Relaxed structures from a DFT study of an adatom of Mo on free-standing monolayer phosphorene

They can include metastable forms and reference structures, such as a clean host or a free molecule. Learned potentials proposed many of the starting structures, and made any amorphous part.

A slab (MoP144, charge +1, net moment 3 μB), relaxed in r2SCAN+rVV10:
145
Lattice="19.7268 0 0 0 27.5215 0 0 0 18" pbc="T T F"
P 14.757 25.608 7.245
P 18.078 25.633 7.247
P 13.11 27.082 7.25
P 16.388 27.089 7.155
P 11.492 2.737 7.308
P 18.078 2.761 7.317
P 9.847 4.206 7.341
P 13.138 4.206 7.336
P 16.422 4.236 7.341
P 11.504 7.314 7.349
P 9.858 8.78 7.349
P 13.15 8.782 7.349
P 1.663 21.036 7.348
P 4.942 21.037 7.348
P 0.017 22.505 7.348
P 11.467 25.609 7.296
P 9.829 27.085 7.308
P 8.21 2.732 7.36
P 14.787 2.749 7.358
P 6.553 4.188 7.386
P 1.643 7.268 7.41
P 4.923 7.286 7.382
P 8.216 7.308 7.356
P 14.788 7.306 7.356
P 18.085 7.282 7.389
P 0.007 8.743 7.381
P 3.275 8.746 7.382
P 6.562 8.763 7.362
P 16.446 8.759 7.36
P 1.644 11.876 7.367
P 4.931 11.88 7.364
P 8.219 11.884 7.356
P 11.508 11.885 7.355
P 14.797 11.882 7.356
P 18.085 11.877 7.362
P 0.002 13.345 7.361
P 3.286 13.344 7.361
P 6.573 13.348 7.358
P 16.443 13.348 7.358
P 9.863 13.353 7.355
P 13.154 13.352 7.356
P 1.647 16.462 7.357
P 4.936 16.462 7.356
P 8.226 16.463 7.356
P 11.514 16.465 7.357
P 14.8 16.464 7.359
P 18.084 16.463 7.358
P 0.002 17.93 7.358
P 3.291 17.929 7.355
P 6.581 17.929 7.353
P 9.87 17.932 7.355
P 13.158 17.935 7.361
P 16.442 17.934 7.362
P 8.222 21.046 7.353
P 11.518 21.048 7.361
P 14.806 21.06 7.374
P 18.082 21.05 7.365
P 3.301 22.513 7.374
P 6.577 22.514 7.361
P 9.869 22.51 7.352
P 13.157 22.521 7.359
P 16.448 22.528 7.39
P 8.185 25.617 7.357
P 6.566 27.109 7.429
P 4.951 2.675 7.474
P 0.06 4.142 7.477
P 3.246 4.064 7.516
P 1.673 25.676 7.478
P 4.879 25.7 7.482
P 19.705 27.1 7.514
P 3.262 27.187 7.603
P 1.607 2.597 7.743
P 16.368 0.505 9.199
P 13.091 0.375 9.346
P 9.873 0.407 9.395
P 8.272 1.89 9.448
P 11.496 1.867 9.38
P 14.689 1.857 9.447
P 17.958 1.956 9.364
P 9.864 5.02 9.437
P 13.137 5.019 9.431
P 16.423 5.013 9.449
P 8.225 6.492 9.449
P 11.501 6.492 9.44
P 14.782 6.485 9.445
P 9.864 9.595 9.443
P 13.149 9.595 9.443
P 16.437 9.589 9.449
P 8.219 11.061 9.447
P 11.506 11.065 9.446
P 14.796 11.06 9.447
P 6.578 14.175 9.449
P 9.867 14.173 9.448
P 13.154 14.172 9.448
P 16.442 14.171 9.45
P 1.645 15.641 9.449
P 4.934 15.641 9.448
P 8.223 15.641 9.447
P 11.511 15.641 9.447
P 14.799 15.64 9.449
P 18.085 15.64 9.449
P 0.006 18.751 9.449
P 3.295 18.753 9.446
P 6.582 18.751 9.445
P 9.869 18.757 9.447
P 1.649 20.218 9.441
P 4.94 20.219 9.441
P 8.224 20.222 9.445
P 0.023 23.299 9.444
P 9.872 23.338 9.44
P 13.153 23.385 9.436
P 8.221 24.796 9.449
P 11.492 24.831 9.406
P 18.103 24.755 9.352
P 14.781 24.874 9.377
P 6.669 0.407 9.513
P 6.585 5.025 9.472
P 19.701 5.017 9.544
P 1.64 6.469 9.517
P 4.937 6.487 9.482
P 18.061 6.489 9.491
P 3.287 9.591 9.465
P 6.575 9.593 9.451
P 19.725 9.589 9.464
P 1.642 11.056 9.461
P 4.931 11.058 9.457
P 18.081 11.056 9.454
P 0.002 14.172 9.451
P 3.29 14.174 9.45
P 13.156 18.754 9.454
P 16.444 18.755 9.454
P 11.514 20.225 9.452
P 14.8 20.223 9.46
P 18.091 20.221 9.453
P 3.3 23.285 9.48
P 6.587 23.319 9.46
P 16.391 23.367 9.489
P 1.663 24.774 9.527
P 4.932 24.769 9.53
P 5.079 1.896 9.568
P 3.299 5.019 9.555
P 3.414 0.489 9.73
Mo 18.673 27.181 9.677
P 1.849 2.003 9.947
P 0.704 0.361 10.845

A slab (MoP144, charge +1, net moment 5 μB), relaxed in r2SCAN+rVV10:
145
Lattice="19.7268 0 0 0 27.5215 0 0 0 18" pbc="T T F"
P 0 22.435 7.217
P 0 27.112 7.24
P 1.651 2.739 7.279
P 4.933 2.709 7.294
P 8.221 2.698 7.302
P 11.506 2.698 7.302
P 14.794 2.709 7.295
P 18.076 2.739 7.279
P 0 4.204 7.277
P 3.305 4.199 7.274
P 6.581 4.173 7.293
P 9.864 4.169 7.295
P 13.146 4.173 7.293
P 16.422 4.199 7.275
P 1.646 7.306 7.293
P 4.936 7.3 7.295
P 8.221 7.294 7.296
P 11.507 7.294 7.297
P 14.791 7.3 7.296
P 18.081 7.306 7.293
P 0 8.774 7.29
P 3.293 8.772 7.293
P 6.58 8.768 7.297
P 9.864 8.765 7.299
P 13.147 8.768 7.297
P 16.434 8.772 7.294
P 1.646 11.881 7.304
P 4.935 11.881 7.307
P 8.222 11.881 7.309
P 11.505 11.881 7.309
P 14.792 11.881 7.307
P 18.081 11.881 7.304
P 0 13.349 7.306
P 3.291 13.35 7.308
P 6.579 13.351 7.312
P 9.863 13.353 7.313
P 13.148 13.351 7.312
P 16.436 13.35 7.308
P 1.649 16.456 7.307
P 4.94 16.46 7.316
P 8.222 16.469 7.321
P 11.505 16.469 7.321
P 14.787 16.46 7.316
P 18.078 16.456 7.307
P 0 17.921 7.312
P 3.294 17.925 7.317
P 6.578 17.937 7.323
P 9.863 17.941 7.326
P 13.149 17.937 7.323
P 16.433 17.925 7.317
P 1.672 21 7.28
P 4.943 21.049 7.317
P 14.784 21.049 7.317
P 18.055 20.999 7.28
P 8.222 21.058 7.325
P 11.505 21.058 7.325
P 3.287 22.506 7.314
P 6.578 22.528 7.326
P 9.864 22.53 7.327
P 13.149 22.528 7.326
P 16.44 22.506 7.314
P 4.932 25.638 7.31
P 8.22 25.635 7.317
P 11.507 25.635 7.317
P 14.796 25.638 7.311
P 1.651 25.65 7.271
P 18.076 25.65 7.272
P 3.293 27.117 7.307
P 6.577 27.109 7.31
P 9.864 27.108 7.313
P 13.15 27.108 7.31
P 16.433 27.117 7.307
P 0 0.534 9.295
P 0 23.232 9.324
P 1.61 24.736 9.332
P 18.117 24.736 9.332
P 3.282 0.429 9.394
P 6.574 0.415 9.399
P 9.863 0.412 9.403
P 13.153 0.415 9.398
P 16.445 0.429 9.395
P 1.678 1.947 9.383
P 4.936 1.893 9.392
P 8.22 1.885 9.397
P 11.507 1.885 9.398
P 14.791 1.892 9.393
P 18.049 1.947 9.383
P 0 5.018 9.368
P 3.29 5.012 9.368
P 6.576 5 9.383
P 9.863 4.997 9.384
P 13.151 5 9.383
P 16.437 5.012 9.368
P 1.647 6.483 9.381
P 4.937 6.476 9.384
P 8.221 6.468 9.385
P 11.506 6.468 9.386
P 14.79 6.476 9.385
P 18.08 6.483 9.381
P 0 9.587 9.383
P 3.289 9.586 9.386
P 6.577 9.584 9.39
P 9.863 9.582 9.392
P 13.15 9.584 9.39
P 16.438 9.586 9.386
P 1.645 11.056 9.391
P 4.934 11.055 9.394
P 8.221 11.053 9.397
P 11.506 11.053 9.397
P 14.793 11.055 9.395
P 18.082 11.056 9.391
P 0 14.166 9.397
P 3.289 14.167 9.399
P 6.578 14.167 9.405
P 9.863 14.17 9.406
P 13.149 14.167 9.405
P 16.438 14.167 9.399
P 1.644 15.635 9.397
P 4.934 15.636 9.404
P 8.22 15.64 9.409
P 11.507 15.64 9.409
P 14.793 15.636 9.404
P 18.083 15.635 9.397
P 0 18.74 9.401
P 3.292 18.747 9.407
P 16.435 18.747 9.408
P 6.579 18.758 9.414
P 9.863 18.763 9.417
P 13.148 18.758 9.415
P 1.643 20.209 9.382
P 4.931 20.223 9.407
P 8.219 20.233 9.415
P 11.508 20.233 9.416
P 14.796 20.223 9.407
P 18.084 20.209 9.382
P 3.311 23.321 9.419
P 16.416 23.321 9.419
P 6.577 23.352 9.418
P 9.863 23.352 9.419
P 13.15 23.352 9.418
P 4.931 24.823 9.405
P 8.22 24.826 9.413
P 11.507 24.826 9.414
P 14.796 24.823 9.406
Mo 0.001 26.079 10.783

A slab (MoP144, charge +1, net moment 1 μB), relaxed in HSE06:
145
Lattice="19.7035 0 0 0 27.4992 0 0 0 18" pbc="T T F"
P 1.656 25.645 7.232
P 18.047 25.645 7.232
P 0 27.102 7.19
P 0 22.383 7.442
P 4.953 25.604 7.445
P 14.751 25.604 7.445
P 3.323 27.096 7.38
P 16.381 27.096 7.38
P 8.221 25.6 7.531
P 11.483 25.6 7.531
P 6.592 27.084 7.486
P 9.852 27.08 7.524
P 13.112 27.084 7.486
P 1.631 2.706 7.593
P 4.919 2.706 7.606
P 8.209 2.718 7.598
P 11.495 2.718 7.598
P 14.785 2.706 7.606
P 18.073 2.706 7.593
P 1.682 20.976 7.633
P 18.022 20.976 7.633
P 6.567 22.51 7.649
P 9.852 22.495 7.643
P 13.136 22.51 7.649
P 0 4.179 7.65
P 3.275 4.17 7.665
P 6.558 4.179 7.661
P 9.852 4.191 7.651
P 13.146 4.179 7.66
P 16.429 4.17 7.665
P 8.204 21.029 7.697
P 11.5 21.029 7.697
P 4.908 21.065 7.716
P 14.796 21.065 7.716
P 3.254 22.52 7.655
P 16.45 22.52 7.654
P 1.642 7.291 7.773
P 4.923 7.289 7.769
P 8.208 7.288 7.767
P 11.496 7.288 7.767
P 14.781 7.289 7.769
P 18.061 7.291 7.773
P 0 8.758 7.803
P 3.283 8.759 7.803
P 6.566 8.756 7.802
P 9.852 8.754 7.801
P 13.137 8.756 7.802
P 16.42 8.759 7.803
P 1.643 11.87 7.843
P 4.928 11.87 7.845
P 8.211 11.872 7.846
P 11.492 11.872 7.846
P 14.775 11.87 7.845
P 18.06 11.87 7.843
P 0 13.336 7.845
P 3.286 13.337 7.847
P 9.852 13.341 7.849
P 16.418 13.337 7.847
P 1.648 16.442 7.807
P 4.932 16.448 7.817
P 14.771 16.448 7.817
P 18.055 16.442 7.807
P 8.21 16.463 7.822
P 11.494 16.463 7.822
P 0 17.903 7.779
P 3.289 17.912 7.786
P 6.564 17.927 7.794
P 9.852 17.931 7.798
P 13.14 17.927 7.794
P 16.414 17.912 7.786
P 6.57 13.34 7.85
P 13.134 13.34 7.85
P 1.511 24.906 9.341
P 18.193 24.906 9.341
P 0 0.201 9.362
P 3.276 0.291 9.501
P 16.427 0.291 9.501
P 0 23.303 9.482
P 6.573 0.349 9.587
P 13.131 0.349 9.587
P 9.852 0.371 9.615
P 1.614 1.718 9.608
P 18.09 1.718 9.608
P 4.901 1.78 9.642
P 8.202 1.833 9.647
P 11.501 1.833 9.647
P 14.802 1.781 9.641
P 4.924 24.908 9.568
P 8.21 24.857 9.641
P 11.494 24.857 9.641
P 14.78 24.908 9.568
P 6.544 23.408 9.689
P 9.852 23.38 9.694
P 13.16 23.408 9.689
P 3.224 23.508 9.69
P 16.48 23.508 9.69
P 0 4.927 9.757
P 3.279 4.926 9.769
P 6.564 4.928 9.766
P 9.852 4.93 9.761
P 13.139 4.928 9.766
P 16.424 4.926 9.769
P 1.64 6.397 9.821
P 4.921 6.397 9.819
P 8.208 6.398 9.817
P 11.496 6.398 9.817
P 14.782 6.397 9.819
P 18.064 6.397 9.821
P 0 18.79 9.827
P 3.28 18.802 9.837
P 6.561 18.812 9.848
P 13.143 18.812 9.848
P 16.424 18.802 9.837
P 1.634 20.264 9.753
P 4.915 20.28 9.809
P 8.206 20.28 9.803
P 11.498 20.28 9.803
P 14.789 20.28 9.809
P 18.07 20.264 9.753
P 6.568 9.55 9.892
P 9.852 9.548 9.892
P 13.136 9.55 9.892
P 0 9.553 9.892
P 3.284 9.553 9.892
P 16.42 9.553 9.892
P 1.642 11.024 9.912
P 4.927 11.022 9.913
P 8.211 11.02 9.913
P 11.493 11.02 9.913
P 14.776 11.022 9.913
P 18.061 11.024 9.912
P 0 14.177 9.915
P 3.285 14.178 9.918
P 6.571 14.179 9.922
P 9.852 14.185 9.92
P 13.133 14.179 9.922
P 16.419 14.178 9.918
P 1.642 15.647 9.896
P 4.927 15.649 9.905
P 14.777 15.649 9.905
P 18.062 15.647 9.896
P 8.209 15.655 9.907
P 11.495 15.655 9.907
P 9.852 18.811 9.853
Mo 0 25.93 10.81

A slab (MoP144, charge +1, net moment 1 μB), relaxed in HSE06:
145
Lattice="19.7035 0 0 0 27.4992 0 0 0 18" pbc="T T F"
P 16.323 27.08 7.248
P 14.71 25.57 7.334
P 1.643 11.853 7.422
P 4.925 11.856 7.415
P 8.21 11.86 7.407
P 11.495 11.86 7.406
P 14.78 11.857 7.41
P 18.064 11.853 7.417
P 0.002 13.323 7.403
P 3.282 13.325 7.402
P 6.565 13.329 7.395
P 9.852 13.33 7.39
P 13.139 13.329 7.392
P 16.424 13.325 7.398
P 1.64 16.461 7.395
P 4.922 16.462 7.393
P 8.209 16.46 7.386
P 11.494 16.462 7.385
P 14.779 16.461 7.388
P 18.062 16.461 7.392
P -0.001 17.931 7.417
P 3.28 17.933 7.412
P 6.566 17.931 7.404
P 9.851 17.932 7.398
P 13.138 17.932 7.402
P 16.42 17.931 7.411
P 4.919 21.034 7.438
P 8.197 21.036 7.427
P 11.492 21.036 7.425
P 14.781 21.057 7.443
P 9.843 22.501 7.436
P 13.128 22.513 7.44
P 11.438 25.587 7.408
P 18.071 25.707 7.442
P 9.81 27.07 7.446
P 13.078 27.061 7.375
P 8.21 2.723 7.532
P 11.484 2.717 7.485
P 18.064 2.725 7.511
P 9.848 4.194 7.511
P 13.137 4.173 7.522
P 16.408 4.191 7.546
P 18.069 7.247 7.541
P 4.923 7.259 7.514
P 8.213 7.273 7.491
P 11.5 7.274 7.489
P 14.779 7.263 7.505
P 0.008 8.712 7.494
P 3.274 8.718 7.492
P 6.563 8.735 7.464
P 9.856 8.743 7.455
P 13.144 8.74 7.462
P 16.43 8.72 7.477
P 1.641 21.056 7.455
P 18.064 21.064 7.455
P 0.004 22.53 7.486
P 3.289 22.52 7.485
P 6.556 22.51 7.457
P 16.422 22.525 7.489
P 8.172 25.597 7.48
P 14.776 2.707 7.579
P 6.56 4.185 7.56
P 1.644 7.238 7.552
P 1.697 25.687 7.618
P 4.883 25.692 7.618
P 6.569 27.101 7.574
P 4.965 2.668 7.656
P 0.059 4.122 7.689
P 3.259 4.058 7.707
P 0.023 27.142 7.658
P 3.288 27.201 7.755
P 1.623 2.592 7.948
P 16.313 0.418 9.313
P 13.055 0.324 9.482
P 9.862 0.378 9.535
P 11.483 1.836 9.538
P 17.871 1.882 9.537
P 0.001 9.598 9.545
P 3.287 9.599 9.545
P 6.571 9.598 9.525
P 9.855 9.6 9.518
P 13.136 9.6 9.523
P 16.42 9.597 9.533
P 1.644 11.066 9.514
P 4.93 11.067 9.506
P 8.212 11.067 9.496
P 11.495 11.07 9.496
P 14.78 11.066 9.5
P 18.062 11.064 9.508
P -0.001 14.162 9.474
P 3.284 14.163 9.473
P 6.569 14.164 9.467
P 9.853 14.164 9.463
P 13.135 14.163 9.464
P 16.419 14.162 9.47
P 1.641 15.629 9.469
P 4.926 15.632 9.467
P 8.211 15.633 9.462
P 11.495 15.632 9.46
P 14.778 15.63 9.462
P 18.061 15.628 9.465
P 3.283 18.729 9.5
P 6.569 18.726 9.492
P 9.85 18.732 9.485
P 13.132 18.732 9.489
P 16.416 18.731 9.497
P 19.701 18.728 9.504
P 1.638 20.196 9.518
P 4.927 20.195 9.508
P 8.207 20.2 9.499
P 11.492 20.203 9.497
P 14.775 20.2 9.507
P 18.06 20.195 9.514
P 9.851 23.297 9.523
P 13.12 23.35 9.515
P 18.035 24.721 9.461
P 11.462 24.796 9.501
P 14.732 24.854 9.458
P 14.658 1.791 9.644
P 8.278 1.877 9.605
P 6.586 5.032 9.628
P 9.859 5.016 9.59
P 13.127 5.007 9.595
P 16.415 5.01 9.626
P 4.949 6.508 9.616
P 8.228 6.497 9.586
P 11.496 6.487 9.581
P 14.769 6.475 9.596
P 18.042 6.497 9.645
P 0.018 23.307 9.59
P 3.298 23.266 9.59
P 6.575 23.284 9.555
P 16.331 23.342 9.584
P 4.933 24.748 9.645
P 1.679 24.77 9.647
P 8.208 24.76 9.553
P 6.686 0.383 9.66
P 5.115 1.889 9.739
P 3.312 5.042 9.719
P 19.685 5.029 9.723
P 1.646 6.486 9.66
Mo 18.663 27.091 9.757
P 3.453 0.478 9.878
P 1.953 2.073 10.121
P 0.698 0.421 10.752

A slab (MoP144), relaxed in HSE06:
145
Lattice="19.7035 0 0 0 27.4992 0 0 0 18" pbc="T T F"
P 16.309 27.094 7.162
P 14.713 25.574 7.291
P 13.076 27.056 7.34
P 18.062 2.719 7.439
P 8.208 16.448 7.444
P 11.495 16.45 7.442
P 14.781 16.452 7.445
P 18.062 16.455 7.449
P 6.565 17.919 7.447
P 9.851 17.918 7.44
P 13.138 17.919 7.44
P 16.421 17.924 7.448
P 8.195 21.021 7.439
P 11.493 21.024 7.433
P 14.786 21.054 7.445
P 9.842 22.485 7.43
P 13.127 22.503 7.426
P 11.433 25.587 7.382
P 9.805 27.068 7.42
P 8.209 2.736 7.521
P 11.486 2.728 7.469
P 9.85 4.204 7.511
P 13.141 4.179 7.519
P 16.411 4.193 7.517
P 4.925 7.274 7.532
P 8.214 7.291 7.513
P 11.5 7.291 7.513
P 14.779 7.274 7.522
P 0.009 8.717 7.533
P 3.27 8.728 7.532
P 16.432 8.729 7.516
P 6.563 8.752 7.503
P 9.857 8.76 7.499
P 13.146 8.754 7.505
P 1.642 11.855 7.485
P 4.923 11.86 7.48
P 8.21 11.865 7.473
P 11.496 11.864 7.473
P 14.782 11.86 7.476
P 18.065 11.855 7.481
P 0.001 13.325 7.472
P 3.28 13.328 7.471
P 6.564 13.331 7.465
P 9.853 13.333 7.461
P 13.141 13.331 7.462
P 16.425 13.327 7.468
P 1.639 16.455 7.453
P 4.919 16.453 7.451
P -0.001 17.926 7.456
P 3.279 17.926 7.453
P 4.915 21.024 7.452
P 1.637 21.062 7.471
P 18.067 21.069 7.46
P 0.002 22.544 7.482
P 3.29 22.518 7.49
P 6.554 22.496 7.454
P 16.423 22.531 7.482
P 8.169 25.596 7.461
P 18.07 25.761 7.453
P 4.965 2.675 7.64
P 14.777 2.714 7.566
P 6.558 4.196 7.557
P 1.644 7.242 7.568
P 18.069 7.252 7.555
P 1.687 25.689 7.586
P 4.876 25.697 7.604
P 6.567 27.097 7.56
P 0.061 4.113 7.657
P 3.252 4.056 7.707
P 3.277 27.197 7.738
P 0.016 27.161 7.756
P 1.622 2.581 7.938
P 16.351 0.412 9.222
P 13.07 0.322 9.445
P 14.741 24.866 9.42
P 9.864 0.38 9.505
P 11.494 1.828 9.512
P 17.903 1.871 9.47
P -0.001 14.167 9.542
P 3.282 14.167 9.541
P 6.567 14.168 9.536
P 9.853 14.168 9.533
P 13.138 14.168 9.533
P 16.421 14.167 9.538
P 1.64 15.636 9.532
P 4.924 15.637 9.53
P 8.21 15.636 9.525
P 11.496 15.637 9.523
P 14.779 15.636 9.524
P 18.061 15.636 9.528
P 3.278 18.745 9.532
P 6.568 18.733 9.526
P 9.852 18.741 9.517
P 13.137 18.746 9.515
P 19.698 18.748 9.534
P 16.417 18.753 9.523
P 1.637 20.216 9.539
P 4.928 20.205 9.529
P 8.207 20.206 9.519
P 11.493 20.212 9.513
P 14.774 20.219 9.517
P 18.059 20.22 9.526
P 6.572 23.29 9.543
P 9.854 23.301 9.507
P 13.129 23.367 9.488
P 8.208 24.76 9.532
P 11.463 24.8 9.474
P 18.034 24.776 9.475
P 6.685 0.387 9.64
P 14.691 1.769 9.617
P 8.28 1.877 9.586
P 6.584 5.029 9.629
P 9.86 5.014 9.594
P 13.128 4.998 9.595
P 16.417 4.98 9.612
P 4.943 6.501 9.624
P 8.227 6.493 9.599
P 11.5 6.481 9.595
P 14.779 6.456 9.6
P 18.042 6.47 9.648
P 0.001 9.583 9.594
P 3.286 9.588 9.593
P 6.57 9.591 9.573
P 9.855 9.595 9.57
P 13.138 9.592 9.574
P 16.421 9.584 9.582
P 1.642 11.054 9.572
P 4.927 11.058 9.565
P 8.211 11.061 9.557
P 11.497 11.063 9.558
P 14.783 11.056 9.56
P 18.063 11.052 9.567
P 0.008 23.338 9.574
P 3.289 23.276 9.587
P 16.341 23.359 9.563
P 1.673 24.793 9.617
P 4.929 24.752 9.63
P 5.107 1.884 9.715
P 3.314 5.026 9.723
P 19.68 4.995 9.707
P 1.638 6.458 9.664
Mo 18.643 27.084 9.824
P 3.439 0.481 9.859
P 1.938 2.064 10.119
P 0.673 0.438 10.838

A slab (MoP144, charge -1, net moment 1 μB), relaxed in r2SCAN+rVV10:
145
Lattice="19.7268 0 0 0 27.5215 0 0 0 18" pbc="T T F"
P 16.356 27.118 7.106
P 14.75 25.616 7.232
P 18.087 2.768 7.328
P 3.288 17.926 7.347
P 6.578 17.92 7.344
P 9.867 17.921 7.342
P 13.156 17.925 7.343
P 4.93 21.029 7.337
P 8.213 21.039 7.334
P 11.516 21.045 7.337
P 1.653 21.052 7.34
P 14.812 21.072 7.347
P 0.012 22.536 7.346
P 6.567 22.509 7.343
P 9.861 22.504 7.331
P 13.152 22.522 7.334
P 11.454 25.623 7.301
P 18.079 25.716 7.338
P 9.818 27.098 7.335
P 13.103 27.088 7.27
P 11.493 2.748 7.38
P 8.206 2.751 7.436
P 14.789 2.754 7.443
P 9.849 4.217 7.432
P 13.142 4.212 7.424
P 16.431 4.235 7.417
P 11.507 7.311 7.447
P 9.86 8.777 7.442
P 13.156 8.773 7.444
P 1.642 11.859 7.421
P 4.928 11.863 7.418
P 8.218 11.869 7.411
P 11.51 11.87 7.409
P 14.8 11.866 7.41
P 18.086 11.859 7.416
P 0.001 13.33 7.401
P 3.283 13.331 7.4
P 6.571 13.335 7.395
P 9.864 13.338 7.391
P 13.157 13.336 7.391
P 16.446 13.332 7.396
P 8.223 16.45 7.354
P 1.643 16.458 7.36
P 4.93 16.452 7.358
P 11.513 16.452 7.354
P 14.802 16.459 7.357
P 18.085 16.461 7.36
P 0.001 17.931 7.351
P 16.442 17.933 7.351
P 18.085 21.073 7.352
P 3.299 22.522 7.367
P 16.451 22.552 7.386
P 8.175 25.629 7.366
P 4.949 2.694 7.545
P 0.066 4.149 7.55
P 6.551 4.208 7.48
P 1.644 7.251 7.506
P 4.925 7.283 7.476
P 8.216 7.307 7.452
P 14.791 7.294 7.45
P 18.087 7.265 7.484
P 0.008 8.727 7.477
P 3.271 8.739 7.478
P 16.45 8.745 7.454
P 6.563 8.764 7.45
P 1.665 25.676 7.484
P 4.868 25.715 7.495
P 6.56 27.12 7.463
P 3.242 4.083 7.614
P 3.246 27.192 7.633
P 19.709 27.144 7.66
P 1.611 2.598 7.829
P 16.39 0.47 9.153
P 9.869 0.394 9.428
P 13.1 0.357 9.376
P 11.502 1.844 9.433
P 17.983 1.898 9.369
P 6.58 18.746 9.431
P 0.001 18.765 9.437
P 3.287 18.758 9.433
P 9.869 18.755 9.426
P 13.159 18.761 9.427
P 16.442 18.77 9.435
P 1.647 20.232 9.429
P 4.939 20.217 9.427
P 8.221 20.218 9.424
P 11.512 20.226 9.426
P 14.796 20.237 9.431
P 18.087 20.238 9.437
P 0.007 23.324 9.444
P 6.576 23.308 9.441
P 9.868 23.324 9.417
P 13.159 23.387 9.41
P 8.214 24.779 9.442
P 11.486 24.817 9.395
P 18.099 24.807 9.435
P 14.784 24.873 9.365
P 14.717 1.818 9.506
P 8.268 1.879 9.507
P 9.865 5.02 9.529
P 13.139 5.009 9.519
P 16.431 4.982 9.539
P 8.227 6.494 9.544
P 11.507 6.488 9.535
P 14.794 6.463 9.534
P 6.575 9.605 9.532
P 9.864 9.609 9.525
P 13.152 9.605 9.527
P 16.439 9.594 9.535
P 1.64 11.065 9.524
P 4.929 11.071 9.52
P 8.218 11.076 9.51
P 11.509 11.078 9.51
P 14.801 11.069 9.51
P 18.083 11.063 9.518
P 0 14.185 9.478
P 3.286 14.185 9.478
P 6.576 14.184 9.473
P 9.867 14.184 9.47
P 13.156 14.185 9.47
P 16.442 14.185 9.475
P 1.643 15.655 9.458
P 4.931 15.653 9.456
P 8.222 15.652 9.453
P 11.511 15.653 9.452
P 14.799 15.654 9.454
P 18.084 15.655 9.457
P 3.285 23.287 9.474
P 16.39 23.364 9.484
P 1.651 24.792 9.526
P 4.924 24.763 9.526
P 6.662 0.395 9.551
P 5.066 1.879 9.621
P 6.582 5.029 9.568
P 19.695 4.989 9.633
P 1.632 6.453 9.611
P 4.934 6.496 9.575
P 18.06 6.47 9.587
P -0.001 9.593 9.553
P 3.286 9.598 9.552
P 3.306 5.012 9.659
P 3.394 0.471 9.77
Mo 18.628 27.128 9.778
P 1.852 2.003 10.039
P 0.678 0.337 10.894

A slab (MoP144, charge -1, net moment 1 μB), relaxed in HSE06:
145
Lattice="19.7035 0 0 0 27.4992 0 0 0 18" pbc="T T F"
P 16.341 27.082 7.113
P 14.732 25.585 7.247
P 18.066 2.747 7.315
P 11.441 25.592 7.318
P 18.061 25.684 7.34
P 9.805 27.065 7.34
P 13.087 27.055 7.273
P 8.196 2.738 7.412
P 11.479 2.736 7.356
P 14.774 2.738 7.426
P 6.542 4.194 7.446
P 9.837 4.205 7.395
P 13.129 4.196 7.39
P 16.413 4.217 7.387
P 4.92 7.276 7.421
P 8.207 7.299 7.397
P 11.493 7.303 7.392
P 14.774 7.285 7.396
P 18.065 7.256 7.434
P 0.008 8.718 7.423
P 3.266 8.73 7.422
P 16.431 8.736 7.4
P 6.556 8.757 7.395
P 9.849 8.769 7.386
P 13.14 8.765 7.389
P 1.64 11.857 7.381
P 4.922 11.862 7.377
P 8.209 11.869 7.369
P 11.496 11.869 7.369
P 14.782 11.865 7.37
P 18.065 11.858 7.376
P 0.001 13.329 7.372
P 3.279 13.33 7.372
P 6.563 13.334 7.366
P 9.852 13.338 7.363
P 13.141 13.336 7.364
P 16.426 13.331 7.368
P 4.924 16.45 7.361
P 8.213 16.447 7.358
P 11.499 16.45 7.358
P 1.641 16.455 7.363
P 14.784 16.455 7.361
P 18.063 16.457 7.364
P 0.001 17.926 7.367
P 3.284 17.922 7.364
P 6.57 17.916 7.361
P 9.855 17.917 7.358
P 13.14 17.921 7.36
P 16.423 17.927 7.366
P 1.651 21.037 7.371
P 4.924 21.015 7.37
P 8.204 21.022 7.367
P 11.502 21.028 7.369
P 14.795 21.056 7.381
P 18.063 21.057 7.383
P 0.013 22.517 7.374
P 3.294 22.505 7.399
P 6.56 22.491 7.375
P 9.849 22.486 7.362
P 13.136 22.504 7.365
P 16.431 22.534 7.419
P 8.164 25.598 7.384
P 4.941 2.681 7.527
P 0.068 4.13 7.524
P 1.642 7.241 7.454
P 1.658 25.649 7.504
P 4.858 25.687 7.516
P 6.549 27.089 7.468
P 3.235 4.069 7.584
P 3.239 27.166 7.643
P 19.684 27.113 7.681
P 1.612 2.584 7.824
P 16.37 0.471 9.14
P 9.857 0.401 9.413
P 13.082 0.361 9.36
P 11.488 1.851 9.404
P 17.958 1.906 9.357
P 0 14.163 9.445
P 3.283 14.163 9.445
P 6.568 14.162 9.44
P 9.854 14.162 9.438
P 13.139 14.162 9.438
P 16.423 14.162 9.442
P 1.641 15.632 9.441
P 4.925 15.631 9.439
P 8.212 15.629 9.436
P 11.497 15.63 9.435
P 14.781 15.631 9.437
P 18.063 15.632 9.44
P 0.002 18.744 9.445
P 3.283 18.738 9.443
P 6.572 18.726 9.441
P 9.856 18.734 9.436
P 13.142 18.74 9.438
P 16.423 18.749 9.444
P 1.644 20.211 9.447
P 4.932 20.198 9.446
P 8.211 20.198 9.443
P 11.497 20.205 9.443
P 14.779 20.215 9.449
P 9.856 23.309 9.435
P 13.142 23.371 9.425
P 11.472 24.802 9.407
P 18.08 24.791 9.429
P 14.765 24.859 9.371
P 6.655 0.403 9.537
P 14.702 1.82 9.483
P 8.259 1.886 9.478
P 6.575 5.031 9.515
P 9.853 5.022 9.474
P 13.124 5.01 9.466
P 16.411 4.983 9.488
P 4.93 6.498 9.511
P 8.217 6.495 9.48
P 11.493 6.489 9.471
P 14.777 6.464 9.471
P 18.038 6.47 9.527
P -0.001 9.579 9.486
P 3.283 9.585 9.486
P 6.567 9.592 9.466
P 9.852 9.596 9.46
P 13.135 9.592 9.461
P 16.419 9.581 9.469
P 18.061 11.048 9.459
P 1.638 11.051 9.465
P 4.923 11.057 9.46
P 8.208 11.062 9.451
P 11.495 11.064 9.451
P 14.782 11.055 9.452
P 18.067 20.217 9.452
P 0.008 23.309 9.457
P 3.279 23.271 9.494
P 6.567 23.292 9.46
P 16.374 23.358 9.501
P 4.917 24.746 9.541
P 1.649 24.778 9.539
P 8.204 24.763 9.454
P 5.059 1.885 9.599
P 3.303 5.016 9.607
P 19.673 4.993 9.583
P 1.632 6.455 9.55
P 3.389 0.479 9.759
Mo 18.603 27.117 9.787
P 1.858 2.022 10.022
P 0.666 0.373 10.887
